Relaxed structures: Pm-3n Nb3Ge(100) on P63/mmc BN(0001)

3 cells of Nb3Ge(100) on 15 of BN(0001), with [011] along [11-20]; the film is strained by +3.4% and −0.5% in the plane and −0.9% along its normal. The learned potential PET-MAD placed the film on the substrate, for up to three pairs of terminations. DFT then relaxed up to 6 Å on each side of the interface, with the rest of the substrate held and the rest of the film rigid, and the same atoms of each slab alone.

The interface (90 B, 15 Ge, 90 N and 45 Nb atoms), relaxed in r2SCAN+rVV10:
240
Lattice="-7.5069 0 0 3.7534 -10.8352 0 0 0 44.8" pbc="T T F"
N -2.486 -10.113 7.013
N 0.016 -10.113 7.013
N 2.519 -10.113 7.013
B -3.737 -9.39 7.014
B -1.235 -9.39 7.014
B 1.268 -9.39 7.014
N -3.737 -7.946 7.013
N -1.235 -7.946 7.013
N 1.268 -7.946 7.013
B -4.988 -7.223 7.014
B -2.486 -7.223 7.014
B 0.017 -7.223 7.014
N -4.988 -5.779 7.013
N -2.486 -5.779 7.013
N 0.016 -5.779 7.013
B -3.737 -5.056 7.014
B -1.235 -5.056 7.014
B 1.268 -5.056 7.014
N -6.239 -3.611 7.013
N -3.737 -3.611 7.013
N -1.235 -3.611 7.013
B -4.988 -2.889 7.014
B -2.486 -2.889 7.014
B 0.017 -2.889 7.014
N -4.988 -1.444 7.013
N -2.486 -1.444 7.013
N 0.016 -1.444 7.013
B -6.239 -0.722 7.014
B -3.737 -0.722 7.014
B -1.234 -0.722 7.014
B -2.512 -10.122 10.336
B -0.01 -10.122 10.336
B 2.493 -10.122 10.336
N -3.763 -9.4 10.336
N -1.261 -9.4 10.336
N 1.241 -9.4 10.336
B -3.763 -7.955 10.336
B -1.261 -7.955 10.336
B 1.242 -7.955 10.336
N -2.512 -7.233 10.336
N -0.01 -7.233 10.336
N 2.493 -7.233 10.336
B -5.014 -5.788 10.336
B -2.512 -5.788 10.336
B -0.01 -5.788 10.336
N -3.763 -5.066 10.336
N -1.261 -5.066 10.336
N 1.241 -5.066 10.336
B -3.763 -3.621 10.336
B -1.261 -3.621 10.336
B 1.242 -3.621 10.336
N -5.014 -2.898 10.336
N -2.512 -2.898 10.336
N -0.01 -2.898 10.336
B -5.014 -1.454 10.336
B -2.512 -1.454 10.336
B -0.01 -1.454 10.336
N -6.266 -0.732 10.336
N -3.763 -0.732 10.336
N -1.261 -0.732 10.336
N -2.502 -10.113 13.705
N 0 -10.113 13.705
N 2.502 -10.113 13.705
B -3.753 -9.39 13.705
B -1.251 -9.39 13.705
B 1.251 -9.39 13.705
N -3.753 -7.946 13.705
N -1.251 -7.946 13.705
N 1.251 -7.946 13.705
B -2.502 -7.223 13.705
B 0 -7.223 13.705
B 2.502 -7.223 13.705
N -5.005 -5.779 13.705
N -2.502 -5.779 13.705
N 0 -5.779 13.705
B -3.753 -5.056 13.705
B -1.251 -5.056 13.705
B 1.251 -5.056 13.705
N -3.753 -3.612 13.705
N -1.251 -3.612 13.705
N 1.251 -3.612 13.705
B -5.005 -2.889 13.705
B -2.502 -2.889 13.705
B 0 -2.889 13.705
N -5.005 -1.445 13.705
N -2.502 -1.445 13.705
N 0 -1.445 13.705
B -6.256 -0.722 13.705
B -3.753 -0.722 13.705
B -1.251 -0.722 13.705
B -2.502 -10.113 16.941
B 0 -10.113 16.941
B 2.502 -10.113 16.941
N -3.753 -9.39 16.941
N -1.251 -9.39 16.941
N 1.251 -9.39 16.941
B -3.753 -7.946 16.941
B -1.251 -7.946 16.941
B 1.251 -7.946 16.941
N -2.502 -7.223 16.941
N 0 -7.223 16.941
N 2.502 -7.223 16.941
B -5.005 -5.779 16.941
B -2.502 -5.779 16.941
B 0 -5.779 16.941
N -3.753 -5.056 16.941
N -1.251 -5.056 16.941
N 1.251 -5.056 16.941
B -3.753 -3.612 16.941
B -1.251 -3.612 16.941
B 1.251 -3.612 16.941
N -5.005 -2.889 16.941
N -2.502 -2.889 16.941
N 0 -2.889 16.941
B -5.005 -1.445 16.941
B -2.502 -1.445 16.941
B 0 -1.445 16.941
N -6.256 -0.722 16.941
N -3.753 -0.722 16.941
N -1.251 -0.722 16.941
N 0.009 -10.104 20.241
N 2.511 -10.105 20.244
B -3.745 -9.384 20.248
B -1.243 -9.383 20.247
B 1.26 -9.383 20.243
N -3.744 -7.939 20.243
N -1.242 -7.938 20.231
N 1.261 -7.938 20.231
B -4.994 -7.216 20.227
B -2.492 -7.217 20.232
B 0.009 -7.216 20.223
N -4.995 -5.771 20.214
N -2.492 -5.772 20.213
N 0.01 -5.771 20.209
B -3.743 -5.049 20.213
B -1.242 -5.049 20.207
B 1.261 -5.048 20.208
N -6.246 -3.603 20.207
N -3.743 -3.604 20.212
N -1.242 -3.604 20.21
B -4.995 -2.881 20.218
B -2.493 -2.88 20.216
B 0.01 -2.88 20.215
N -4.995 -1.436 20.235
N -2.493 -1.436 20.231
N 0.009 -1.436 20.229
B -6.247 -0.714 20.239
B -3.744 -0.713 20.237
B -1.242 -0.714 20.238
N -2.494 -10.105 20.254
N 1.298 -9.364 23.444
N 0.031 -7.197 23.407
B 0.038 -5.754 23.407
N -3.721 -5.035 23.419
N 1.286 -5.029 23.403
B -6.214 -3.583 23.423
B -3.716 -3.592 23.424
B -1.2 -3.575 23.426
N -4.96 -2.864 23.421
N 0.049 -2.851 23.415
B 0.038 -10.076 23.493
B -1.221 -7.929 23.483
B 1.276 -7.925 23.519
N -2.477 -7.205 23.483
B -2.475 -5.762 23.458
B -4.972 -5.742 23.521
N -1.216 -5.027 23.45
N -2.458 -2.861 23.462
B -2.443 -1.407 23.479
N -3.703 -0.695 23.496
N -1.19 -0.691 23.54
N -1.207 -9.361 23.576
B -4.947 -1.428 23.598
B 0.051 -1.423 23.643
B 2.533 -10.087 23.672
N -4.989 -7.19 23.707
B -3.714 -7.902 23.758
N -6.191 -0.716 23.877
B -2.426 -10.069 24.007
N -3.735 -9.353 23.953
Nb -3.646 -9.442 26.423
Nb -5.72 -0.435 26.351
Nb 1.951 -7.516 26.498
Ge 1.033 -10.303 26.634
Ge -2.741 -6.709 26.603
Nb 0.066 -5.834 26.608
Nb -1.862 -3.989 26.565
Ge 0.988 -3.136 26.624
Nb -3.666 -2.197 26.642
Nb -0.861 -8.518 27.515
Nb -0.843 -1.275 27.519
Nb -4.622 -4.914 27.551
Ge -2.751 -10.328 28.985
Nb 1.931 -9.426 29.021
Nb -3.7 -7.657 28.985
Ge 0.999 -6.745 29.033
Nb -1.817 -5.814 29.011
Nb 0.066 -4.038 29.02
Nb -5.59 -2.178 29.017
Nb -3.702 -0.429 28.986
Ge -2.746 -3.13 29.057
Nb -0.878 -8.539 30.209
Nb -4.647 -4.921 30.233
Nb -0.886 -1.292 30.217
Ge 0.989 -10.342 31.519
Nb -3.723 -9.449 31.518
Nb 1.939 -7.624 31.519
Ge -2.764 -6.731 31.519
Nb 0.03 -5.837 31.518
Nb -1.814 -4.012 31.519
Ge 0.989 -3.119 31.519
Nb -3.723 -2.225 31.518
Nb -5.568 -0.401 31.519
Nb -0.888 -8.538 32.801
Nb -4.642 -4.926 32.801
Nb -0.888 -1.314 32.801
Ge -2.77 -10.341 33.987
Ge 0.984 -6.729 33.987
Ge -2.77 -3.118 33.987
Nb 1.941 -9.432 34.084
Nb -3.722 -7.635 34.083
Nb -1.812 -5.82 34.084
Nb 0.032 -4.024 34.083
Nb -5.566 -2.208 34.084
Nb -3.722 -0.412 34.083
Nb -0.888 -8.532 35.421
Nb -4.642 -4.92 35.421
Nb -0.888 -1.308 35.421
Nb -3.69 -9.482 36.53
Nb 1.909 -7.587 36.527
Nb 0.064 -5.87 36.53
Nb -1.844 -3.976 36.527
Nb -3.69 -2.258 36.53
Nb -5.598 -0.364 36.527
Ge 0.983 -10.341 36.599
Ge -2.77 -6.73 36.599
Ge 0.983 -3.118 36.599
Nb -0.894 -8.538 37.795
Nb -4.648 -4.926 37.795
Nb -0.894 -1.314 37.795

The strained slab of Pm-3n Nb3Ge(100) alone (15 Ge and 45 Nb atoms), relaxed in r2SCAN+rVV10:
60
Lattice="-7.5069 0 0 3.7534 -10.8352 0 0 0 25.6" pbc="T T F"
Ge 1.045 -10.287 7.143
Ge -2.709 -6.676 7.143
Ge 1.045 -3.064 7.142
Nb -3.604 -9.421 7.215
Nb 1.939 -7.542 7.215
Nb 0.15 -5.808 7.215
Nb -1.814 -3.93 7.214
Nb -3.604 -2.197 7.215
Nb -5.568 -0.319 7.215
Nb -0.832 -8.482 8.132
Nb -4.585 -4.87 8.132
Nb -0.832 -1.259 8.132
Nb 1.98 -9.367 9.611
Nb -3.646 -7.597 9.61
Nb -1.773 -5.756 9.611
Nb 0.107 -3.985 9.61
Nb -5.526 -2.144 9.611
Nb -3.646 -0.374 9.61
Ge -2.71 -10.289 9.671
Ge 1.044 -6.676 9.671
Ge -2.709 -3.065 9.671
Nb -0.832 -8.483 10.848
Nb -4.586 -4.871 10.848
Nb -0.833 -1.259 10.848
Ge 1.047 -10.288 12.135
Nb -3.665 -9.395 12.135
Nb 1.997 -7.57 12.136
Ge -2.707 -6.676 12.135
Nb 0.088 -5.783 12.135
Nb -1.757 -3.958 12.136
Ge 1.047 -3.065 12.135
Nb -3.665 -2.171 12.135
Nb -5.51 -0.346 12.136
Nb -0.83 -8.484 13.418
Nb -4.584 -4.872 13.418
Nb -0.83 -1.26 13.418
Ge -2.712 -10.287 14.604
Ge 1.041 -6.675 14.604
Ge -2.712 -3.063 14.604
Nb 1.999 -9.378 14.701
Nb -3.664 -7.581 14.7
Nb -1.754 -5.766 14.701
Nb 0.089 -3.97 14.7
Nb -5.508 -2.154 14.701
Nb -3.664 -0.358 14.7
Nb -0.831 -8.478 16.038
Nb -4.584 -4.866 16.038
Nb -0.831 -1.254 16.038
Nb -3.632 -9.428 17.147
Nb 1.967 -7.533 17.143
Nb 0.121 -5.816 17.147
Nb -1.786 -3.922 17.143
Nb -3.632 -2.204 17.147
Nb -5.54 -0.31 17.143
Ge 1.041 -10.287 17.216
Ge -2.712 -6.676 17.216
Ge 1.041 -3.064 17.216
Nb -0.837 -8.484 18.412
Nb -4.59 -4.872 18.412
Nb -0.837 -1.26 18.412

The interface (90 B, 15 Ge, 90 N and 45 Nb atoms), relaxed in r2SCAN+rVV10:
240
Lattice="-7.5069 0 0 3.7534 -10.8352 0 0 0 43.2" pbc="T T F"
N -2.486 -10.113 6.552
N 0.016 -10.113 6.552
N 2.519 -10.113 6.552
B -3.737 -9.39 6.552
B -1.235 -9.39 6.552
B 1.268 -9.39 6.552
N -3.737 -7.946 6.552
N -1.235 -7.946 6.552
N 1.268 -7.946 6.552
B -4.988 -7.223 6.552
B -2.486 -7.223 6.552
B 0.017 -7.223 6.552
N -4.988 -5.779 6.552
N -2.486 -5.779 6.552
N 0.016 -5.779 6.552
B -3.737 -5.056 6.552
B -1.235 -5.056 6.552
B 1.268 -5.056 6.552
N -6.239 -3.611 6.552
N -3.737 -3.611 6.552
N -1.235 -3.611 6.552
B -4.988 -2.889 6.552
B -2.486 -2.889 6.552
B 0.017 -2.889 6.552
N -4.988 -1.444 6.552
N -2.486 -1.444 6.552
N 0.016 -1.444 6.552
B -6.239 -0.722 6.552
B -3.737 -0.722 6.552
B -1.234 -0.722 6.552
B -2.512 -10.122 9.875
B -0.01 -10.122 9.875
B 2.493 -10.122 9.875
N -3.763 -9.4 9.875
N -1.261 -9.4 9.875
N 1.241 -9.4 9.875
B -3.763 -7.955 9.875
B -1.261 -7.955 9.875
B 1.242 -7.955 9.875
N -2.512 -7.233 9.875
N -0.01 -7.233 9.875
N 2.493 -7.233 9.875
B -5.014 -5.788 9.875
B -2.512 -5.788 9.875
B -0.01 -5.788 9.875
N -3.763 -5.066 9.875
N -1.261 -5.066 9.875
N 1.241 -5.066 9.875
B -3.763 -3.621 9.875
B -1.261 -3.621 9.875
B 1.242 -3.621 9.875
N -5.014 -2.898 9.875
N -2.512 -2.898 9.875
N -0.01 -2.898 9.875
B -5.014 -1.454 9.875
B -2.512 -1.454 9.875
B -0.01 -1.454 9.875
N -6.266 -0.732 9.875
N -3.763 -0.732 9.875
N -1.261 -0.732 9.875
N -2.502 -10.113 13.243
N 0 -10.113 13.243
N 2.502 -10.113 13.243
B -3.753 -9.39 13.243
B -1.251 -9.39 13.243
B 1.251 -9.39 13.243
N -3.753 -7.946 13.243
N -1.251 -7.946 13.243
N 1.251 -7.946 13.243
B -2.502 -7.223 13.243
B 0 -7.223 13.243
B 2.502 -7.223 13.243
N -5.005 -5.779 13.243
N -2.502 -5.779 13.243
N 0 -5.779 13.243
B -3.753 -5.056 13.243
B -1.251 -5.056 13.243
B 1.251 -5.056 13.243
N -3.753 -3.612 13.243
N -1.251 -3.612 13.243
N 1.251 -3.612 13.243
B -5.005 -2.889 13.243
B -2.502 -2.889 13.243
B 0 -2.889 13.243
N -5.005 -1.445 13.243
N -2.502 -1.445 13.243
N 0 -1.445 13.243
B -6.256 -0.722 13.243
B -3.753 -0.722 13.243
B -1.251 -0.722 13.243
B -2.502 -10.113 16.479
B 0 -10.113 16.479
B 2.502 -10.113 16.479
N -3.753 -9.39 16.479
N -1.251 -9.39 16.479
N 1.251 -9.39 16.479
B -3.753 -7.946 16.479
B -1.251 -7.946 16.479
B 1.251 -7.946 16.479
N -2.502 -7.223 16.479
N 0 -7.223 16.479
N 2.502 -7.223 16.479
B -5.005 -5.779 16.479
B -2.502 -5.779 16.479
B 0 -5.779 16.479
N -3.753 -5.056 16.479
N -1.251 -5.056 16.479
N 1.251 -5.056 16.479
B -3.753 -3.612 16.479
B -1.251 -3.612 16.479
B 1.251 -3.612 16.479
N -5.005 -2.889 16.479
N -2.502 -2.889 16.479
N 0 -2.889 16.479
B -5.005 -1.445 16.479
B -2.502 -1.445 16.479
B 0 -1.445 16.479
N -6.256 -0.722 16.479
N -3.753 -0.722 16.479
N -1.251 -0.722 16.479
N -2.515 -10.106 19.747
N 2.491 -10.106 19.748
N -2.513 -1.438 19.748
N -0.011 -1.437 19.746
B -6.266 -0.715 19.75
B -1.262 -0.715 19.744
N -0.013 -10.105 19.757
B -3.765 -9.382 19.752
B -1.264 -9.382 19.757
B 1.239 -9.384 19.756
N -3.765 -7.938 19.759
N -1.26 -7.937 19.766
N 1.244 -7.94 19.767
B -2.513 -7.217 19.763
B -0.007 -7.216 19.767
B 2.493 -7.213 19.769
N -5.017 -5.769 19.774
N -2.512 -5.772 19.769
N -0.014 -5.772 19.769
B -3.764 -5.051 19.767
B -1.263 -5.047 19.763
B 1.237 -5.049 19.768
N -3.765 -3.606 19.763
N -1.261 -3.603 19.751
N 1.242 -3.605 19.765
B -5.015 -2.882 19.761
B -2.514 -2.883 19.755
B -0.01 -2.882 19.754
N -5.014 -1.437 19.759
B -3.763 -0.715 19.754
B -2.526 -10.109 22.934
B 2.5 -10.094 22.943
N -3.767 -9.381 22.869
N -1.278 -9.384 22.933
B -1.282 -3.604 22.912
N -2.525 -2.887 22.902
N -0.038 -2.873 22.899
B -3.783 -7.943 22.996
B -1.271 -7.939 22.972
N -2.528 -7.213 23.029
N -0.019 -7.211 23.042
N 2.479 -7.228 23.045
N -1.278 -5.044 22.973
B 1.198 -3.591 23.047
B -2.523 -1.456 23.006
B -0.023 -1.438 22.957
N -6.279 -0.718 22.988
N -1.277 -0.705 22.968
B -0.035 -10.105 23.062
N 1.236 -9.39 23.073
B 1.236 -7.934 23.083
B -2.524 -5.764 23.1
B -0.031 -5.765 23.056
N -3.786 -5.038 23.142
N 1.224 -5.038 23.118
B -3.761 -3.596 23.059
N -5.034 -2.885 23.114
B -5.035 -1.433 23.095
N -3.772 -0.717 23.077
B -5.032 -5.789 23.183
Nb -5.167 -4.207 25.29
Nb -2.362 -0.065 25.252
Nb -1.61 -7.847 25.46
Ge -3.67 -9.464 26.595
Ge 0.184 -5.855 26.638
Ge -3.596 -2.254 26.632
Nb -4.509 -6.72 26.679
Nb -2.673 -5.014 26.703
Nb -0.737 -3.129 26.734
Nb -6.48 -1.401 26.715
Nb -0.872 -10.338 26.799
Nb 1.069 -8.592 26.799
Nb -5.501 -4.01 27.83
Nb -1.699 -0.51 27.767
Nb -1.752 -7.634 27.886
Nb -0.802 -4.938 29.149
Nb -2.68 -10.395 29.157
Ge 0.144 -9.482 29.241
Nb 2.935 -8.563 29.185
Nb 1.112 -6.769 29.175
Ge -3.634 -5.839 29.199
Nb -2.667 -3.165 29.172
Ge 0.14 -2.253 29.233
Nb -4.558 -1.337 29.18
Nb -1.724 -0.445 30.439
Nb -1.743 -7.669 30.48
Nb -5.493 -4.059 30.451
Nb -0.811 -10.371 31.716
Ge -3.614 -9.478 31.716
Nb 1.096 -8.58 31.719
Nb -4.564 -6.76 31.716
Ge 0.139 -5.866 31.716
Nb -2.658 -4.968 31.719
Nb -0.811 -3.148 31.716
Ge -3.614 -2.254 31.716
Nb -6.411 -1.356 31.719
Nb -1.74 -7.669 33.009
Nb -5.493 -4.057 33.009
Nb -1.74 -0.445 33.009
Ge 0.138 -9.473 34.179
Ge -3.616 -5.861 34.179
Ge 0.138 -2.249 34.179
Nb -2.658 -10.371 34.259
Nb 2.937 -8.574 34.257
Nb 1.095 -6.759 34.259
Nb -0.817 -4.963 34.257
Nb -2.658 -3.148 34.259
Nb -4.57 -1.351 34.257
Nb -1.736 -7.667 35.692
Nb -5.489 -4.055 35.692
Nb -1.736 -0.443 35.692
Nb -0.731 -10.365 36.636
Nb 1.02 -8.578 36.634
Nb -4.485 -6.753 36.636
Nb -2.734 -4.966 36.634
Nb -0.731 -3.142 36.636
Nb -6.487 -1.354 36.634
Ge -3.613 -9.472 36.671
Ge 0.14 -5.86 36.671
Ge -3.613 -2.248 36.671

The strained slab of Pm-3n Nb3Ge(100) alone (15 Ge and 45 Nb atoms), relaxed in r2SCAN+rVV10:
60
Lattice="-7.5069 0 0 3.7534 -10.8352 0 0 0 25.6" pbc="T T F"
Nb -1.758 -7.646 7.201
Nb -5.512 -4.035 7.201
Nb -1.758 -0.423 7.201
Ge -3.635 -9.453 8.367
Ge 0.118 -5.841 8.367
Ge -3.635 -2.229 8.367
Nb -0.817 -10.309 8.461
Nb 1.056 -8.597 8.463
Nb -4.571 -6.697 8.461
Nb -2.697 -4.985 8.463
Nb -0.818 -3.085 8.461
Nb -6.45 -1.373 8.463
Nb -1.758 -7.649 9.59
Nb -5.511 -4.037 9.59
Nb -1.758 -0.426 9.59
Nb -2.673 -10.372 10.904
Nb 2.912 -8.536 10.904
Nb 1.081 -6.76 10.904
Nb -0.841 -4.924 10.904
Nb -2.673 -3.149 10.904
Nb -4.595 -1.312 10.904
Ge 0.119 -9.454 10.956
Ge -3.634 -5.843 10.956
Ge 0.119 -2.231 10.956
Nb -1.759 -7.649 12.208
Nb -5.512 -4.037 12.208
Nb -1.759 -0.425 12.208
Nb -0.832 -10.351 13.454
Ge -3.636 -9.457 13.455
Nb 1.074 -8.559 13.458
Nb -4.586 -6.739 13.454
Ge 0.118 -5.845 13.455
Nb -2.679 -4.947 13.458
Nb -0.832 -3.128 13.454
Ge -3.636 -2.234 13.455
Nb -6.433 -1.336 13.458
Nb -1.761 -7.648 14.748
Nb -5.515 -4.037 14.748
Nb -1.761 -0.425 14.748
Ge 0.116 -9.452 15.918
Ge -3.638 -5.841 15.918
Ge 0.116 -2.229 15.918
Nb -2.68 -10.351 15.998
Nb 2.915 -8.554 15.996
Nb 1.073 -6.739 15.998
Nb -0.838 -4.942 15.996
Nb -2.68 -3.127 15.998
Nb -4.592 -1.331 15.996
Nb -1.758 -7.646 17.431
Nb -5.511 -4.035 17.431
Nb -1.758 -0.423 17.431
Nb -0.753 -10.345 18.375
Ge -3.635 -9.451 18.41
Nb 0.998 -8.557 18.372
Nb -4.507 -6.733 18.375
Ge 0.119 -5.84 18.41
Nb -2.755 -4.946 18.372
Nb -0.753 -3.121 18.375
Ge -3.635 -2.228 18.41
Nb -6.509 -1.334 18.372
